Relaxed structures from a DFT study of an adlayer of CH3O on Si-terminated tetragonal MoSi2(112)

They can include metastable forms and reference structures, such as a clean host or a free molecule. Learned potentials proposed many of the starting structures, and made any amorphous part.

A slab (C6H18Mo24O6Si60), relaxed in rev-vdW-DF2 with the first 48 atoms held:
114
Lattice="12.8556 0 0 -3.222 9.6417 0 0 0 25" pbc="T T F"
Si 3.178 3.18 6
Si 9.606 3.18 6
Si -0.039 6.394 6
Si 6.389 6.394 6
Si 3.172 9.608 6
Si 9.6 9.608 6
Si 5.609 2.397 6.673
Si 12.036 2.397 6.673
Si 2.392 5.611 6.673
Si 8.82 5.611 6.673
Si -0.825 8.825 6.673
Si 5.603 8.825 6.673
Mo 1.581 1.583 7.321
Mo 8.009 1.583 7.321
Mo 4.793 4.797 7.321
Mo 11.22 4.797 7.321
Mo 1.576 8.011 7.321
Mo 8.004 8.011 7.321
Si 3.982 0.769 7.968
Si 10.41 0.769 7.968
Si 0.765 3.983 7.968
Si 7.193 3.983 7.968
Si 3.977 7.197 7.968
Si 10.404 7.197 7.968
Si 3.196 3.199 8.641
Si 9.624 3.199 8.641
Si -0.02 6.413 8.641
Si 6.407 6.413 8.641
Si 3.191 9.627 8.641
Si 9.619 9.627 8.641
Mo 5.597 2.385 9.289
Mo 12.024 2.385 9.289
Mo 2.38 5.599 9.289
Mo 8.808 5.599 9.289
Mo -0.836 8.813 9.289
Mo 5.591 8.813 9.289
Si 1.57 1.571 9.937
Si 7.997 1.571 9.937
Si 4.781 4.785 9.937
Si 11.209 4.785 9.937
Si 1.564 7.999 9.937
Si 7.992 7.999 9.937
Si 4 0.787 10.609
Si 10.428 0.787 10.609
Si 0.784 4.001 10.609
Si 7.212 4.001 10.609
Si 3.995 7.215 10.609
Si 10.423 7.215 10.609
Mo 9.624 3.199 11.248
Mo -0.021 6.412 11.248
Mo 3.191 9.626 11.248
Mo 3.196 3.198 11.251
Mo 6.408 6.412 11.251
Mo 9.619 9.626 11.251
Si 5.616 2.404 11.864
Si 12.04 2.407 11.861
Si 2.396 5.621 11.861
Si 8.827 5.617 11.864
Si -0.817 8.831 11.864
Si 5.607 8.835 11.861
Si 1.573 1.573 12.766
Si 8.001 1.567 12.773
Si 4.784 4.787 12.766
Si 11.212 4.781 12.773
Si 1.567 7.995 12.773
Si 7.995 8.001 12.766
Mo 4.013 0.798 13.133
Mo 10.442 0.798 13.131
Mo 0.798 4.012 13.131
Mo 7.224 4.012 13.133
Mo 4.009 7.226 13.131
Mo 10.436 7.226 13.133
Si 9.589 3.148 13.838
Si 3.166 3.154 13.84
Si -0.056 6.362 13.837
Si 6.377 6.368 13.84
Si 3.155 9.576 13.837
Si 9.588 9.581 13.84
Si -0.725 2.398 14.459
Si 5.698 2.443 14.47
Si 2.486 5.612 14.459
Si 8.909 5.657 14.47
Si 5.697 8.826 14.459
Si -0.735 8.872 14.47
O 5.703 2.436 16.133
O 12.046 2.354 16.123
O 2.401 5.568 16.123
O 8.914 5.651 16.133
O 5.613 8.781 16.123
O -0.731 8.865 16.133
H 10.096 0.761 16.599
H 0.447 3.978 16.6
H 3.658 7.191 16.599
H 4.996 0.548 16.712
H 8.189 3.767 16.705
H -1.453 6.982 16.708
H 3.79 1.863 16.769
H 6.999 5.096 16.779
H -2.647 8.307 16.775
C 4.851 1.618 16.941
C 8.059 4.837 16.941
C -1.587 8.052 16.941
C 9.187 0.251 16.959
H 8.356 0.977 16.991
C -0.462 3.467 16.958
H -1.295 4.191 16.987
C 2.75 6.68 16.959
H 1.918 7.404 16.991
H 5.107 1.809 17.992
H -0.286 3.079 17.971
H 8.324 5.018 17.992
H 2.929 6.29 17.97
H -1.325 8.237 17.992
H 6.143 9.502 17.971

A slab (C6H18Mo24O6Si60), relaxed in rev-vdW-DF2 with the first 48 atoms held:
114
Lattice="12.8556 0 0 -3.222 9.6417 0 0 0 25" pbc="T T F"
Si 3.178 3.18 6
Si 9.606 3.18 6
Si -0.039 6.394 6
Si 6.389 6.394 6
Si 3.172 9.608 6
Si 9.6 9.608 6
Si 5.609 2.397 6.673
Si 12.036 2.397 6.673
Si 2.392 5.611 6.673
Si 8.82 5.611 6.673
Si -0.825 8.825 6.673
Si 5.603 8.825 6.673
Mo 1.581 1.583 7.321
Mo 8.009 1.583 7.321
Mo 4.793 4.797 7.321
Mo 11.22 4.797 7.321
Mo 1.576 8.011 7.321
Mo 8.004 8.011 7.321
Si 3.982 0.769 7.968
Si 10.41 0.769 7.968
Si 0.765 3.983 7.968
Si 7.193 3.983 7.968
Si 3.977 7.197 7.968
Si 10.404 7.197 7.968
Si 3.196 3.199 8.641
Si 9.624 3.199 8.641
Si -0.02 6.413 8.641
Si 6.407 6.413 8.641
Si 3.191 9.627 8.641
Si 9.619 9.627 8.641
Mo 5.597 2.385 9.289
Mo 12.024 2.385 9.289
Mo 2.38 5.599 9.289
Mo 8.808 5.599 9.289
Mo -0.836 8.813 9.289
Mo 5.591 8.813 9.289
Si 1.57 1.571 9.937
Si 7.997 1.571 9.937
Si 4.781 4.785 9.937
Si 11.209 4.785 9.937
Si 1.564 7.999 9.937
Si 7.992 7.999 9.937
Si 4 0.787 10.609
Si 10.428 0.787 10.609
Si 0.784 4.001 10.609
Si 7.212 4.001 10.609
Si 3.995 7.215 10.609
Si 10.423 7.215 10.609
Mo 3.196 3.199 11.25
Mo 9.624 3.199 11.25
Mo -0.021 6.413 11.25
Mo 6.407 6.413 11.25
Mo 3.191 9.627 11.25
Mo 9.618 9.627 11.25
Si 5.615 2.404 11.864
Si 12.043 2.404 11.864
Si 2.399 5.618 11.864
Si 8.826 5.618 11.864
Si -0.818 8.832 11.864
Si 5.61 8.832 11.864
Si 1.571 1.574 12.766
Si 7.999 1.574 12.766
Si 4.782 4.788 12.766
Si 11.21 4.788 12.766
Si 1.566 8.002 12.766
Si 7.994 8.002 12.766
Mo 4.012 0.799 13.132
Mo 10.439 0.799 13.132
Mo 0.795 4.013 13.132
Mo 7.223 4.013 13.132
Mo 4.006 7.227 13.132
Mo 10.434 7.227 13.132
Si 3.155 3.159 13.838
Si 9.583 3.159 13.838
Si -0.062 6.373 13.838
Si 6.366 6.373 13.838
Si 3.15 9.587 13.838
Si 9.577 9.587 13.838
Si -0.757 2.467 14.469
Si 5.671 2.467 14.469
Si 2.454 5.681 14.469
Si 8.882 5.681 14.469
Si -0.763 8.895 14.469
Si 5.665 8.894 14.469
O -0.761 2.462 16.132
O 5.667 2.462 16.132
O 2.45 5.677 16.132
O 8.878 5.677 16.132
O -0.766 8.891 16.132
O 5.662 8.89 16.132
H 5.009 0.564 16.733
H 11.437 0.564 16.733
H 3.761 1.836 16.74
H 10.188 1.836 16.74
H 1.791 3.779 16.734
H 8.224 3.778 16.736
H 6.972 5.047 16.737
H 0.543 5.052 16.739
H -1.426 6.992 16.733
H 5.008 6.991 16.735
H -2.673 8.266 16.741
H 3.756 8.26 16.738
C 4.827 1.632 16.937
C 11.255 1.632 16.937
C 1.609 4.848 16.937
C 8.038 4.846 16.937
C -1.607 8.061 16.937
C 4.822 8.059 16.937
H 11.482 1.85 17.99
H 5.054 1.85 17.99
H 1.836 5.067 17.99
H 8.263 5.067 17.99
H -1.378 8.279 17.99
H 5.047 8.28 17.99

A slab (C6H18Mo24O6Si60), relaxed in rev-vdW-DF2 with the first 48 atoms held:
114
Lattice="12.8556 0 0 -3.222 9.6417 0 0 0 25" pbc="T T F"
Si 3.178 3.18 6
Si 9.606 3.18 6
Si -0.039 6.394 6
Si 6.389 6.394 6
Si 3.172 9.608 6
Si 9.6 9.608 6
Si 5.609 2.397 6.673
Si 12.036 2.397 6.673
Si 2.392 5.611 6.673
Si 8.82 5.611 6.673
Si -0.825 8.825 6.673
Si 5.603 8.825 6.673
Mo 1.581 1.583 7.321
Mo 8.009 1.583 7.321
Mo 4.793 4.797 7.321
Mo 11.22 4.797 7.321
Mo 1.576 8.011 7.321
Mo 8.004 8.011 7.321
Si 3.982 0.769 7.968
Si 10.41 0.769 7.968
Si 0.765 3.983 7.968
Si 7.193 3.983 7.968
Si 3.977 7.197 7.968
Si 10.404 7.197 7.968
Si 3.196 3.199 8.641
Si 9.624 3.199 8.641
Si -0.02 6.413 8.641
Si 6.407 6.413 8.641
Si 3.191 9.627 8.641
Si 9.619 9.627 8.641
Mo 5.597 2.385 9.289
Mo 12.024 2.385 9.289
Mo 2.38 5.599 9.289
Mo 8.808 5.599 9.289
Mo -0.836 8.813 9.289
Mo 5.591 8.813 9.289
Si 1.57 1.571 9.937
Si 7.997 1.571 9.937
Si 4.781 4.785 9.937
Si 11.209 4.785 9.937
Si 1.564 7.999 9.937
Si 7.992 7.999 9.937
Si 4 0.787 10.609
Si 10.428 0.787 10.609
Si 0.784 4.001 10.609
Si 7.212 4.001 10.609
Si 3.995 7.215 10.609
Si 10.423 7.215 10.609
Mo 3.196 3.199 11.248
Mo 9.624 3.198 11.248
Mo 3.191 9.626 11.25
Mo 9.618 9.627 11.248
Mo -0.02 6.413 11.251
Mo 6.408 6.412 11.251
Si 5.612 2.407 11.861
Si 12.044 2.406 11.864
Si 2.399 5.617 11.865
Si 8.832 5.614 11.861
Si -0.821 8.836 11.861
Si 5.61 8.831 11.863
Si 1.57 1.567 12.779
Si 7.999 1.573 12.762
Si 4.785 4.782 12.775
Si 11.205 4.788 12.781
Si 1.568 8.002 12.762
Si 7.995 8.002 12.759
Mo 4.014 0.798 13.131
Mo 10.44 0.798 13.13
Mo 0.795 4.013 13.134
Mo 7.226 4.011 13.131
Mo 4.009 7.226 13.135
Mo 10.434 7.229 13.131
Si 3.16 3.149 13.837
Si 9.58 3.157 13.839
Si -0.052 6.372 13.839
Si 6.368 6.377 13.838
Si 3.157 9.582 13.839
Si 9.578 9.581 13.839
Si 5.702 2.401 14.46
Si -0.752 2.459 14.469
Si 2.479 5.66 14.471
Si 8.827 5.699 14.459
Si -0.74 8.835 14.46
Si 5.675 8.897 14.47
O 5.617 2.349 16.123
O -0.753 2.458 16.134
O 2.489 5.648 16.135
O 8.79 5.606 16.122
O -0.827 8.791 16.123
O 5.673 8.897 16.131
H 3.682 0.75 16.596
H 6.912 3.945 16.593
H 10.39 6.892 16.604
H 11.465 0.552 16.736
H 10.2 1.811 16.736
H 1.806 3.751 16.712
H 5.01 6.998 16.725
H 0.585 5.051 16.772
H 3.771 8.285 16.765
C 11.267 1.619 16.938
C 1.649 4.819 16.942
C 4.838 8.066 16.942
C 2.772 0.249 16.963
H 1.95 0.984 17.011
C 6.008 3.439 16.969
H 5.188 4.175 17.038
H 10.64 5.153 16.976
C 9.898 5.97 16.956
H 11.489 1.841 17.991
H 6.208 3.029 17.968
H 1.904 5.011 17.994
H 9.51 6.13 17.972
H 5.086 8.272 17.993
H -0.265 9.49 17.97

A slab (C8H24Mo24O8Si60), relaxed in rev-vdW-DF2 with the first 48 atoms held:
124
Lattice="12.8556 0 0 -3.222 9.6417 0 0 0 25" pbc="T T F"
Si 3.178 3.18 6
Si 9.606 3.18 6
Si -0.039 6.394 6
Si 6.389 6.394 6
Si 3.172 9.608 6
Si 9.6 9.608 6
Si 5.609 2.397 6.673
Si 12.036 2.397 6.673
Si 2.392 5.611 6.673
Si 8.82 5.611 6.673
Si -0.825 8.825 6.673
Si 5.603 8.825 6.673
Mo 1.581 1.583 7.321
Mo 8.009 1.583 7.321
Mo 4.793 4.797 7.321
Mo 11.22 4.797 7.321
Mo 1.576 8.011 7.321
Mo 8.004 8.011 7.321
Si 3.982 0.769 7.968
Si 10.41 0.769 7.968
Si 0.765 3.983 7.968
Si 7.193 3.983 7.968
Si 3.977 7.197 7.968
Si 10.404 7.197 7.968
Si 3.196 3.199 8.641
Si 9.624 3.199 8.641
Si -0.02 6.413 8.641
Si 6.407 6.413 8.641
Si 3.191 9.627 8.641
Si 9.619 9.627 8.641
Mo 5.597 2.385 9.289
Mo 12.024 2.385 9.289
Mo 2.38 5.599 9.289
Mo 8.808 5.599 9.289
Mo -0.836 8.813 9.289
Mo 5.591 8.813 9.289
Si 1.57 1.571 9.937
Si 7.997 1.571 9.937
Si 4.781 4.785 9.937
Si 11.209 4.785 9.937
Si 1.564 7.999 9.937
Si 7.992 7.999 9.937
Si 4 0.787 10.609
Si 10.428 0.787 10.609
Si 0.784 4.001 10.609
Si 7.212 4.001 10.609
Si 3.995 7.215 10.609
Si 10.423 7.215 10.609
Mo 3.189 3.189 11.248
Mo 9.617 3.189 11.248
Mo -0.031 6.412 11.255
Mo 6.396 6.412 11.255
Mo 3.186 9.619 11.258
Mo 9.614 9.619 11.258
Si 5.605 2.396 11.866
Si 12.033 2.396 11.866
Si -0.823 8.824 11.865
Si 5.605 8.824 11.865
Si 2.392 5.615 11.956
Si 8.82 5.615 11.956
Si 1.555 1.581 12.748
Si 7.983 1.581 12.748
Si 4.794 4.817 12.699
Si 11.222 4.817 12.699
Si 1.592 8.023 12.697
Si 8.02 8.023 12.697
Mo 3.986 0.809 13.127
Mo 10.414 0.809 13.127
Mo 0.792 3.992 13.124
Mo 7.22 3.992 13.124
Mo -2.405 7.245 13.183
Mo 4.023 7.245 13.183
Si 3.16 3.189 13.816
Si 9.588 3.189 13.815
Si -0.041 6.507 13.792
Si 6.387 6.507 13.792
Si 3.079 9.631 13.838
Si 9.507 9.631 13.838
Si 5.501 2.643 14.469
Si 11.928 2.643 14.469
Si -0.923 9.061 14.45
Si 5.505 9.06 14.45
Si 1.72 5.318 14.956
Si 8.148 5.317 14.956
O 3.145 6.289 15.096
O 9.573 6.29 15.096
H -1.549 5.374 15.835
H 4.879 5.372 15.833
O 5.418 2.541 16.138
O 11.844 2.542 16.138
O -0.929 9.001 16.131
O 5.498 9 16.131
C 4.059 6.011 16.196
C 10.486 6.013 16.197
O 1.274 5.097 16.54
O 7.702 5.094 16.54
H 3.235 1.174 16.634
H 9.672 1.17 16.626
H 1.031 2.567 16.622
H 7.462 2.561 16.617
H -1.981 6.975 16.552
H 4.449 6.973 16.552
H 7.443 9.347 16.833
H 1.019 9.356 16.821
C 3.217 0.112 16.927
C 9.643 0.112 16.927
H 0.191 0.994 16.854
H 6.618 0.992 16.855
C 0.085 2.092 16.932
C 6.515 2.09 16.93
H 3.529 5.478 16.995
H 9.956 5.48 16.997
H 0.348 6.928 16.973
H 6.777 6.926 16.972
C 7.393 6.149 17.454
C 0.969 6.155 17.453
H 1.886 6.631 17.838
H 8.309 6.622 17.848
H 2.899 0.024 17.976
H 9.317 0.035 17.975
H -0.121 2.365 17.978
H 6.314 2.366 17.976
H 0.415 5.718 18.297
H 6.832 5.711 18.293

A slab (C8H24Mo24O8Si60), relaxed in rev-vdW-DF2 with the first 48 atoms held:
124
Lattice="12.8556 0 0 -3.222 9.6417 0 0 0 25" pbc="T T F"
Si 3.178 3.18 6
Si 9.606 3.18 6
Si -0.039 6.394 6
Si 6.389 6.394 6
Si 3.172 9.608 6
Si 9.6 9.608 6
Si 5.609 2.397 6.673
Si 12.036 2.397 6.673
Si 2.392 5.611 6.673
Si 8.82 5.611 6.673
Si -0.825 8.825 6.673
Si 5.603 8.825 6.673
Mo 1.581 1.583 7.321
Mo 8.009 1.583 7.321
Mo 4.793 4.797 7.321
Mo 11.22 4.797 7.321
Mo 1.576 8.011 7.321
Mo 8.004 8.011 7.321
Si 3.982 0.769 7.968
Si 10.41 0.769 7.968
Si 0.765 3.983 7.968
Si 7.193 3.983 7.968
Si 3.977 7.197 7.968
Si 10.404 7.197 7.968
Si 3.196 3.199 8.641
Si 9.624 3.199 8.641
Si -0.02 6.413 8.641
Si 6.407 6.413 8.641
Si 3.191 9.627 8.641
Si 9.619 9.627 8.641
Mo 5.597 2.385 9.289
Mo 12.024 2.385 9.289
Mo 2.38 5.599 9.289
Mo 8.808 5.599 9.289
Mo -0.836 8.813 9.289
Mo 5.591 8.813 9.289
Si 1.57 1.571 9.937
Si 7.997 1.571 9.937
Si 4.781 4.785 9.937
Si 11.209 4.785 9.937
Si 1.564 7.999 9.937
Si 7.992 7.999 9.937
Si 4 0.787 10.609
Si 10.428 0.787 10.609
Si 0.784 4.001 10.609
Si 7.212 4.001 10.609
Si 3.995 7.215 10.609
Si 10.423 7.215 10.609
Mo 3.188 3.188 11.25
Mo 6.391 6.411 11.248
Mo 9.617 9.619 11.247
Mo 9.617 3.193 11.259
Mo -0.03 6.41 11.252
Mo 3.191 9.614 11.256
Si 5.613 2.387 11.86
Si 12.029 2.412 11.854
Si -0.821 8.82 11.857
Si 5.607 8.82 11.867
Si 2.395 5.613 11.957
Si 8.825 5.611 11.954
Si 1.577 1.584 12.727
Si 4.797 4.809 12.704
Si 11.222 4.818 12.712
Si 1.596 8.012 12.704
Si 7.993 8.012 12.725
Si 7.998 1.586 12.759
Mo 3.994 0.8 13.122
Mo 10.428 0.809 13.127
Mo 0.796 3.994 13.137
Mo 7.208 3.993 13.113
Mo 4.031 7.236 13.191
Mo -2.411 7.256 13.181
Si 3.174 3.184 13.824
Si 9.68 3.184 13.825
Si 6.41 6.435 13.82
Si -0.061 6.483 13.782
Si 3.103 9.623 13.831
Si 9.568 9.626 13.785
Si -0.808 8.961 14.449
Si -0.727 2.414 14.464
Si 5.519 2.597 14.454
Si 5.565 9.011 14.456
Si 8.408 5.049 14.949
Si 1.718 5.354 14.966
O 3.164 6.269 15.103
O 9.488 6.395 15.107
H 8.572 8.131 15.826
H 4.752 5.233 16.006
O 12.032 2.311 16.141
O 5.447 2.498 16.128
O -0.807 8.857 16.125
O 5.496 8.956 16.131
C 9.229 7.326 16.195
H -0.76 4.893 16.307
C 4.042 6.039 16.251
H 7.491 2.159 16.447
H 10.29 0.669 16.488
O 8.137 4.642 16.537
H 4.573 6.976 16.452
H 10.19 7.742 16.518
H 3.779 0.753 16.58
O 1.29 5.29 16.572
H 1.197 2.599 16.652
H 0.583 0.922 16.824
H 6.402 0.812 16.898
C 6.507 1.913 16.878
C 0.32 1.988 16.935
H 1.12 8.725 16.921
C 0.244 9.399 16.934
C 9.594 0 17.023
H 9.784 3.416 16.99
C -0.064 5.36 17.023
H 8.725 6.806 17.02
H 3.431 5.752 17.115
H -0.352 6.414 17.171
C 9.165 4.215 17.435
H 6.952 8.903 17.602
H 8.991 0.598 17.725
H 9.829 5.051 17.712
H 6.457 2.305 17.905
H 0.069 2.191 17.987
H -0.134 4.821 17.979
H -0.133 9.476 17.965
H 8.678 3.834 18.344

A slab (C8H24Mo24O8Si60), relaxed in rev-vdW-DF2 with the first 48 atoms held:
124
Lattice="12.8556 0 0 -3.222 9.6417 0 0 0 25" pbc="T T F"
Si 3.178 3.18 6
Si 9.606 3.18 6
Si -0.039 6.394 6
Si 6.389 6.394 6
Si 3.172 9.608 6
Si 9.6 9.608 6
Si 5.609 2.397 6.673
Si 12.036 2.397 6.673
Si 2.392 5.611 6.673
Si 8.82 5.611 6.673
Si -0.825 8.825 6.673
Si 5.603 8.825 6.673
Mo 1.581 1.583 7.321
Mo 8.009 1.583 7.321
Mo 4.793 4.797 7.321
Mo 11.22 4.797 7.321
Mo 1.576 8.011 7.321
Mo 8.004 8.011 7.321
Si 3.982 0.769 7.968
Si 10.41 0.769 7.968
Si 0.765 3.983 7.968
Si 7.193 3.983 7.968
Si 3.977 7.197 7.968
Si 10.404 7.197 7.968
Si 3.196 3.199 8.641
Si 9.624 3.199 8.641
Si -0.02 6.413 8.641
Si 6.407 6.413 8.641
Si 3.191 9.627 8.641
Si 9.619 9.627 8.641
Mo 5.597 2.385 9.289
Mo 12.024 2.385 9.289
Mo 2.38 5.599 9.289
Mo 8.808 5.599 9.289
Mo -0.836 8.813 9.289
Mo 5.591 8.813 9.289
Si 1.57 1.571 9.937
Si 7.997 1.571 9.937
Si 4.781 4.785 9.937
Si 11.209 4.785 9.937
Si 1.564 7.999 9.937
Si 7.992 7.999 9.937
Si 4 0.787 10.609
Si 10.428 0.787 10.609
Si 0.784 4.001 10.609
Si 7.212 4.001 10.609
Si 3.995 7.215 10.609
Si 10.423 7.215 10.609
Mo -0.036 6.411 11.249
Mo 9.622 9.614 11.249
Mo 3.184 3.191 11.255
Mo 9.614 3.188 11.257
Mo 6.397 6.414 11.262
Mo 3.196 9.615 11.255
Si 5.598 2.409 11.856
Si 12.028 2.408 11.858
Si -0.825 8.825 11.859
Si 5.599 8.827 11.869
Si 2.406 5.603 11.956
Si 8.832 5.601 11.953
Si 1.591 1.577 12.749
Si 8.03 1.587 12.737
Si 4.795 4.809 12.705
Si 11.22 4.795 12.723
Si 1.582 8.009 12.713
Si 8.019 8.004 12.697
Mo 4.007 0.795 13.117
Mo 10.445 0.799 13.123
Mo 0.781 3.996 13.121
Mo 7.204 3.997 13.114
Mo -2.399 7.238 13.184
Mo 4.02 7.243 13.185
Si 3.289 3.146 13.825
Si 0.002 6.403 13.801
Si 6.411 6.418 13.816
Si 3.176 9.593 13.804
Si 9.591 9.568 13.802
Si 9.685 3.152 13.861
Si -0.691 8.84 14.443
Si -0.566 2.304 14.463
Si 5.826 2.303 14.46
Si 5.816 8.798 14.454
Si 2.046 4.959 14.971
Si 8.316 5.114 14.956
O 3.105 6.323 15.085
O 9.602 6.263 15.102
H -1.542 5.316 15.835
O 5.701 2.243 16.129
O -0.519 2.269 16.134
O 5.76 8.834 16.138
O -0.756 8.86 16.122
C 10.55 6.029 16.184
H 2.178 7.858 16.169
C 3.025 7.157 16.274
H 11.38 0.418 16.415
H 8.945 1.284 16.383
H 5.297 4.289 16.385
H -1.849 6.99 16.446
H 3.969 7.703 16.357
O 7.904 4.876 16.547
H 3.959 0.61 16.636
O 1.881 4.57 16.57
H 2.279 1.226 16.703
H 7.448 0.43 16.849
C 8.549 0.361 16.844
C 2.919 0.345 16.887
C 5.177 3.321 16.903
C 11.936 1.19 16.975
H 10.03 5.596 17.049
H 4.102 3.16 17.092
H 6.449 6.295 17.056
H -0.057 4.205 17.232
H 2.886 6.52 17.156
H -0.026 0.727 17.426
H 0.5 5.912 17.405
C 7.441 5.94 17.384
H 8.127 6.804 17.37
C 0.802 4.852 17.461
H 11.29 1.583 17.776
H 2.856 0.067 17.95
H 8.916 0.286 17.878
H 5.721 3.36 17.858
H 7.366 5.553 18.41
H 1.151 4.638 18.482

A slab (C8H24Mo24O8Si60), relaxed in rev-vdW-DF2 with the first 48 atoms held:
124
Lattice="12.8556 0 0 -3.222 9.6417 0 0 0 25" pbc="T T F"
Si 3.178 3.18 6
Si 9.606 3.18 6
Si -0.039 6.394 6
Si 6.389 6.394 6
Si 3.172 9.608 6
Si 9.6 9.608 6
Si 5.609 2.397 6.673
Si 12.036 2.397 6.673
Si 2.392 5.611 6.673
Si 8.82 5.611 6.673
Si -0.825 8.825 6.673
Si 5.603 8.825 6.673
Mo 1.581 1.583 7.321
Mo 8.009 1.583 7.321
Mo 4.793 4.797 7.321
Mo 11.22 4.797 7.321
Mo 1.576 8.011 7.321
Mo 8.004 8.011 7.321
Si 3.982 0.769 7.968
Si 10.41 0.769 7.968
Si 0.765 3.983 7.968
Si 7.193 3.983 7.968
Si 3.977 7.197 7.968
Si 10.404 7.197 7.968
Si 3.196 3.199 8.641
Si 9.624 3.199 8.641
Si -0.02 6.413 8.641
Si 6.407 6.413 8.641
Si 3.191 9.627 8.641
Si 9.619 9.627 8.641
Mo 5.597 2.385 9.289
Mo 12.024 2.385 9.289
Mo 2.38 5.599 9.289
Mo 8.808 5.599 9.289
Mo -0.836 8.813 9.289
Mo 5.591 8.813 9.289
Si 1.57 1.571 9.937
Si 7.997 1.571 9.937
Si 4.781 4.785 9.937
Si 11.209 4.785 9.937
Si 1.564 7.999 9.937
Si 7.992 7.999 9.937
Si 4 0.787 10.609
Si 10.428 0.787 10.609
Si 0.784 4.001 10.609
Si 7.212 4.001 10.609
Si 3.995 7.215 10.609
Si 10.423 7.215 10.609
Mo 3.188 3.192 11.246
Mo 9.616 3.187 11.251
Mo -0.031 6.411 11.257
Mo 6.395 6.411 11.258
Mo 3.187 9.62 11.253
Mo 9.615 9.617 11.255
Si 5.607 2.397 11.864
Si 12.023 2.404 11.859
Si -0.82 8.819 11.865
Si 5.609 8.821 11.866
Si 2.396 5.614 11.955
Si 8.821 5.613 11.958
Si 1.561 1.581 12.727
Si 4.797 4.82 12.707
Si 11.222 4.808 12.71
Si 1.589 8.023 12.692
Si 8.016 8.015 12.708
Si 7.988 1.589 12.751
Mo 3.986 0.814 13.124
Mo 10.422 0.804 13.128
Mo 0.787 3.987 13.12
Mo 7.218 3.992 13.123
Mo -2.4 7.242 13.185
Mo 4.023 7.252 13.184
Si 3.158 3.194 13.81
Si 9.631 3.179 13.832
Si -0.035 6.493 13.802
Si 6.387 6.5 13.807
Si 3.075 9.639 13.825
Si 9.54 9.615 13.817
Si 5.491 9.101 14.449
Si -0.761 2.447 14.474
Si 5.483 2.664 14.465
Si -0.891 9.042 14.453
Si 1.754 5.302 14.949
Si 8.178 5.302 14.95
O 3.121 6.347 15.085
O 9.601 6.279 15.099
H -1.557 5.268 15.811
O 5.356 2.576 16.137
O -0.896 8.945 16.128
O 5.387 9.057 16.128
O -0.78 2.371 16.153
H 4.605 5.308 16.152
C 10.531 5.966 16.181
C 3.965 6.2 16.264
H 4.569 7.107 16.349
H 12.171 0.308 16.52
H 9.791 1.108 16.511
O 1.38 5.052 16.543
O 7.723 5.096 16.537
H -1.863 6.907 16.503
H 3.968 0.533 16.583
H 7.396 2.567 16.625
H 1.958 3.039 16.664
H 6.51 1.028 16.915
C -0.324 1.271 16.929
H 6.837 6.958 16.914
H 0.99 8.415 16.857
C 0.261 9.243 16.917
C 9.353 0.236 17.024
H 0.776 1.225 16.956
C 6.437 2.131 16.951
H 9.989 5.487 17.006
H 3.326 6.101 17.15
C 1.727 3.902 17.311
C 7.419 6.173 17.425
H 6.941 9.289 17.483
H 8.678 0.586 17.82
H 8.337 6.627 17.835
H 2.613 4.116 17.933
H 12.144 1.389 17.953
H 6.239 2.449 17.986
H 0.876 3.647 17.957
H -0.068 9.355 17.962
H 6.823 5.766 18.255
